Relaxed structures: P21/m PbTi3O7(001) on F-43m BAs(111)A

3 cells of PbTi3O7(001) on 8 of BAs(111)A, with [100] along [10-1]; the film is strained by +2.7% and +2.5% in the plane and −2.0% along its normal. The learned potential PET-MAD placed the film on the substrate, for up to three pairs of terminations. DFT then relaxed up to 6 Å on each side of the interface, with the rest of the substrate held and the rest of the film rigid, and the same atoms of each slab alone.

The interface (As64B64O84Pb12Ti36), relaxed in r2SCAN+rVV10:
260
Lattice="6.7606 0 0 0 11.7097 0 0 0 57.6" pbc="T T F"
As 1.729 0.989 7.236
As 5.045 1.001 7.236
As 3.383 3.866 7.237
As 5.11 6.844 7.236
As 1.665 6.856 7.236
As 0.003 9.721 7.237
B 3.382 1.95 8.226
B 0.002 7.805 8.226
B 0.006 1.071 8.407
B 2.452 5.317 8.408
B 4.311 5.318 8.41
B 3.386 6.926 8.407
B 0.931 11.172 8.41
B 5.833 11.172 8.408
As 0.001 1.909 10.296
As 3.379 1.951 10.27
As 1.728 4.901 10.296
As 5.034 4.903 10.296
As 3.381 7.764 10.296
As 6.76 7.806 10.27
As 1.654 10.758 10.296
As 5.109 10.756 10.296
B 3.38 0.003 10.954
B 1.695 2.923 10.955
B 5.065 2.924 10.954
B 0 5.858 10.954
B 1.685 8.778 10.954
B 5.075 8.778 10.955
B 0 0 11.109
B 3.381 5.855 11.109
As 0 0 13.07
As 3.38 0 13.07
As 1.69 2.927 13.07
As 5.07 2.927 13.07
As 0 5.855 13.07
As 3.38 5.855 13.07
As 1.69 8.782 13.07
As 5.07 8.782 13.07
B 1.69 0.976 13.76
B 5.07 0.976 13.76
B 0 3.903 13.76
B 3.38 3.903 13.76
B 1.69 6.831 13.76
B 5.07 6.831 13.76
B 0 9.758 13.76
B 3.38 9.758 13.76
As 1.69 0.976 15.83
As 5.07 0.976 15.83
As 0 3.903 15.83
As 3.38 3.903 15.83
As 1.69 6.831 15.83
As 5.07 6.831 15.83
As 0 9.758 15.83
As 3.38 9.758 15.83
B 0 1.952 16.52
B 3.38 1.952 16.52
B 1.69 4.879 16.52
B 5.07 4.879 16.52
B 0 7.807 16.52
B 3.38 7.807 16.52
B 1.69 10.734 16.52
B 5.07 10.734 16.52
As 0 1.952 18.59
As 3.38 1.952 18.59
As 1.69 4.879 18.59
As 5.07 4.879 18.59
As 0 7.807 18.59
As 3.38 7.807 18.59
As 1.69 10.734 18.59
As 5.07 10.734 18.59
B 0 0 19.28
B 3.38 0 19.28
B 1.69 2.927 19.28
B 5.07 2.927 19.28
B 0 5.855 19.28
B 3.38 5.855 19.28
B 1.69 8.782 19.28
B 5.07 8.782 19.28
As 0 0 21.35
As 3.38 0 21.35
As 1.69 2.927 21.35
As 5.07 2.927 21.35
As 0 5.855 21.35
As 3.38 5.855 21.35
As 1.69 8.782 21.35
As 5.07 8.782 21.35
B 1.69 0.976 22.04
B 5.07 0.976 22.04
B 0 3.903 22.04
B 3.38 3.903 22.04
B 1.69 6.831 22.04
B 5.07 6.831 22.04
B 0 9.758 22.04
B 3.38 9.758 22.04
As 5.067 1.009 24.076
As 0.027 3.884 24.132
As 3.345 3.888 24.137
As 5.068 6.841 24.107
As 0.028 9.741 24.084
As 3.353 9.74 24.085
As 1.69 0.967 24.159
As 1.688 6.816 24.18
B 5.072 10.738 24.516
B 5.069 4.862 24.644
B 6.754 1.931 24.847
B 3.385 7.807 24.842
B 6.751 7.809 24.837
B 3.381 1.938 24.857
B 1.679 4.878 24.947
B 1.691 10.728 24.855
As 5.073 10.737 26.448
As 5.059 4.806 26.643
As 6.759 1.879 27.04
As 3.445 7.804 27.016
As 6.678 7.82 27.014
As 3.356 1.88 27.067
As 1.693 10.695 27.059
B 5.056 2.893 27.212
As 1.664 4.845 27.172
B 1.686 8.706 27.289
B 5.061 9.044 27.545
B 3.542 5.801 27.619
B 6.543 5.84 27.64
B 3.588 11.565 27.566
B 6.564 11.567 27.564
B 1.667 2.842 27.717
As 5.064 10.745 29.034
As 4.989 5.611 29.2
O 4.791 7.177 30.067
Pb 1.547 1.568 30.714
O 2.981 3.388 30.903
O 2.843 11.297 30.953
Pb 1.344 5.087 31.061
Pb 1.255 9.606 31.1
Ti 4.546 11.234 31.725
Ti 4.589 3.45 31.8
O 6.541 3.546 31.808
Ti 4.914 7.357 31.883
O 6.492 11.074 31.947
O 4.551 1.456 31.979
O 4.381 9.22 31.994
O 4.43 5.424 32.051
O 6.644 7.339 32.205
O 1.945 1.526 33.281
O 1.899 5.27 33.298
O 1.879 9.335 33.304
O 4.021 3.416 33.566
O 3.796 7.325 33.585
O 3.935 11.218 33.566
Ti 3.674 1.443 33.814
Ti 3.67 5.423 33.829
Ti 3.655 9.272 33.817
Pb 0.495 3.376 34.103
Pb 0.491 11.271 34.131
Pb 0.682 7.323 34.338
O 5.624 1.444 34.556
O 5.614 5.444 34.559
O 5.61 9.218 34.553
O 3.39 1.441 35.737
O 3.376 9.251 35.745
O 3.38 5.331 35.752
Ti 5.38 1.474 36.345
Ti 5.38 5.377 36.345
Ti 5.38 9.28 36.345
O 0.597 1.457 36.569
O 0.597 5.36 36.569
O 0.597 9.263 36.569
O 5.303 3.387 36.715
O 5.303 7.29 36.715
O 5.303 11.194 36.715
Ti 2.23 1.389 37.262
Ti 2.23 5.293 37.262
Ti 2.23 9.196 37.262
O 2.482 3.372 37.69
O 2.482 7.276 37.69
O 2.482 11.179 37.69
O 4.429 1.435 38.195
O 4.429 5.339 38.195
O 4.429 9.242 38.195
Ti 4.677 3.421 38.619
Ti 4.677 7.325 38.619
Ti 4.677 11.228 38.619
O 1.607 1.422 39.167
O 1.607 5.325 39.167
O 1.607 9.229 39.167
O 6.314 3.358 39.31
O 6.314 7.261 39.31
O 6.314 11.165 39.31
Ti 1.522 3.329 39.536
Ti 1.522 7.232 39.536
Ti 1.522 11.135 39.536
O 3.521 3.379 40.144
O 3.521 7.282 40.144
O 3.521 11.186 40.144
O 1.274 3.374 41.329
O 1.274 7.277 41.329
O 1.274 11.18 41.329
Pb 6.282 1.445 41.568
Pb 6.282 5.348 41.568
Pb 6.282 9.252 41.568
Ti 3.184 3.423 42.094
Ti 3.184 7.326 42.094
Ti 3.184 11.23 42.094
O 2.962 1.418 42.36
O 2.962 5.321 42.36
O 2.962 9.225 42.36
O 4.984 3.348 42.535
O 4.984 7.251 42.535
O 4.984 11.154 42.535
O 0.363 1.469 43.744
O 0.363 5.372 43.744
O 0.363 9.275 43.744
O 2.379 3.393 43.917
O 2.379 7.296 43.917
O 2.379 11.199 43.917
Ti 2.164 1.379 44.181
Ti 2.164 5.282 44.181
Ti 2.164 9.185 44.181
Pb 5.825 3.347 44.713
Pb 5.825 7.25 44.713
Pb 5.825 11.153 44.713
O 4.071 1.443 44.951
O 4.071 5.346 44.951
O 4.071 9.249 44.951
O 1.892 1.416 46.158
O 1.892 5.319 46.158
O 1.892 9.223 46.158
Ti 3.835 1.441 46.778
O 5.804 1.425 46.843
Ti 3.835 5.345 46.778
O 5.804 5.328 46.843
Ti 3.835 9.248 46.778
O 5.804 9.232 46.843
O 3.853 3.375 47.194
O 3.853 7.278 47.194
O 3.853 11.182 47.194
Ti 0.629 1.421 47.539
Ti 0.629 5.324 47.539
Ti 0.629 9.228 47.539
O 0.777 3.373 47.883
O 0.777 7.276 47.883
O 0.777 11.18 47.883
O 3.257 1.425 48.703
O 3.257 5.328 48.703
O 3.257 9.232 48.703
Ti 3.536 3.375 49.191
Ti 3.536 7.278 49.191
Ti 3.536 11.181 49.191
O 0.274 1.422 49.433
O 0.274 5.325 49.433
O 0.274 9.228 49.433
Ti 0.325 3.371 49.69
Ti 0.325 7.274 49.69
Ti 0.325 11.178 49.69
O 5.135 3.378 49.962
O 5.135 7.281 49.962
O 5.135 11.184 49.962
O 2.015 3.378 50.335
O 2.015 7.281 50.335
O 2.015 11.184 50.335
